Relaxed point defects in Nb2Te2Se (C2/m)

Each is one defect in a periodic cell, named by the atoms that it adds and removes. Nearby atoms may have rearranged, and its site needn't be the most stable one. Unless it was free, the lattice is the bulk crystal's, which may come from another functional.

One Nb vacancy (Nb19Se10Te20), relaxed in r2SCAN:
49
Lattice="7.5781 -8.8301 0.0832 -15.1561 0 -0.1663 -9.4986 0 -8.937" pbc="T T T"
Nb -13.965 -5.299 -7.877
Nb -13.964 -1.753 -7.869
Nb -21.573 0 -7.924
Nb -6.386 -7.077 -7.786
Nb -6.387 -3.531 -7.793
Se -15.96 -3.521 -7.605
Se -15.993 0 -7.608
Te -11.842 -7.063 -7.46
Se -15.884 -7.032 -7.538
Se -8.382 -5.309 -7.522
Te -11.829 -3.5 -7.45
Te -19.42 -1.767 -7.544
Se -8.306 -1.798 -7.455
Te -11.828 0 -7.512
Te -4.25 -5.33 -7.367
Nb -16.602 -1.771 -5.708
Nb -9.024 -7.059 -5.625
Nb -8.988 -3.573 -5.604
Nb -1.41 -5.257 -5.521
Te -13.962 -5.253 -4.905
Te -13.991 -1.739 -4.906
Te -6.413 -7.091 -4.822
Te -6.384 -3.577 -4.822
Te -6.709 0 -4.825
Te -18.25 0 -4.307
Te -10.603 -5.29 -4.164
Te -10.465 -1.667 -4.213
Te -2.887 -7.163 -4.13
Te -3.025 -3.541 -4.081
Nb -15.634 0 -3.467
Nb -7.994 -5.307 -3.366
Nb -15.572 -3.523 -3.45
Nb -7.97 -1.93 -3.294
Nb -0.391 -6.9 -3.211
Te -12.778 -3.518 -1.68
Te -5.2 -5.313 -1.597
Te -5.27 -1.774 -1.565
Te -12.809 0 -1.645
Se -8.67 -7.084 -1.476
Te 2.308 -7.056 -1.482
Se -8.641 0 -1.522
Se -8.658 -3.585 -1.427
Se -1.092 -1.746 -1.393
Se -1.079 -5.245 -1.343
Nb -10.663 -1.742 -1.282
Nb -3.085 -7.088 -1.199
Nb -10.695 -5.338 -1.239
Nb -3.117 -3.492 -1.156
Nb -3.149 0 -1.191

One Se vacancy (Nb20Se9Te20, net moment 0.7 μB), relaxed in r2SCAN:
49
Lattice="7.5781 -8.8301 0.0832 -15.1561 0 -0.1663 -9.4986 0 -8.937" pbc="T T T"
Nb -21.441 0 -7.962
Nb -13.915 -5.298 -7.861
Nb -13.944 -1.769 -7.854
Nb -6.366 -7.061 -7.77
Nb -6.337 -3.532 -7.778
Se -15.933 -7.09 -7.566
Se -15.946 -3.544 -7.575
Te -19.341 -1.777 -7.565
Se -15.977 0 -7.604
Te -11.763 -7.053 -7.482
Se -8.368 -5.286 -7.492
Te -11.792 -3.516 -7.473
Se -8.355 -1.74 -7.482
Te -11.813 0 -7.466
Te -4.214 -5.314 -7.39
Nb -16.563 -1.788 -5.688
Nb -8.985 -7.042 -5.605
Nb -8.971 -3.481 -5.593
Nb -1.393 -5.349 -5.51
Nb -8.979 0 -5.524
Te -13.932 -5.268 -4.915
Te -13.963 -1.759 -4.897
Te -6.385 -7.071 -4.814
Te -6.353 -3.562 -4.832
Te -6.356 0 -4.818
Te -18.155 0 -4.263
Te -10.572 -5.281 -4.176
Te -2.994 -3.549 -4.092
Te -10.576 -1.77 -4.11
Te -2.998 -7.06 -4.026
Nb -7.968 -5.31 -3.351
Nb -15.546 -3.52 -3.434
Nb -7.93 -1.836 -3.428
Nb -15.559 0 -3.438
Nb -0.352 -6.994 -3.345
Te -12.781 0 -1.651
Te -12.88 -3.569 -1.625
Te -5.264 -1.758 -1.554
Se -8.659 -7.056 -1.476
Te 2.314 -7.072 -1.471
Te -5.302 -5.261 -1.542
Se -8.659 -3.444 -1.48
Se -1.081 -5.386 -1.397
Se -1.081 -1.774 -1.393
Nb -10.693 -5.294 -1.248
Nb -3.115 -3.536 -1.165
Nb -10.773 -1.893 -1.212
Nb -3.119 0 -1.167
Nb -3.194 -6.937 -1.129
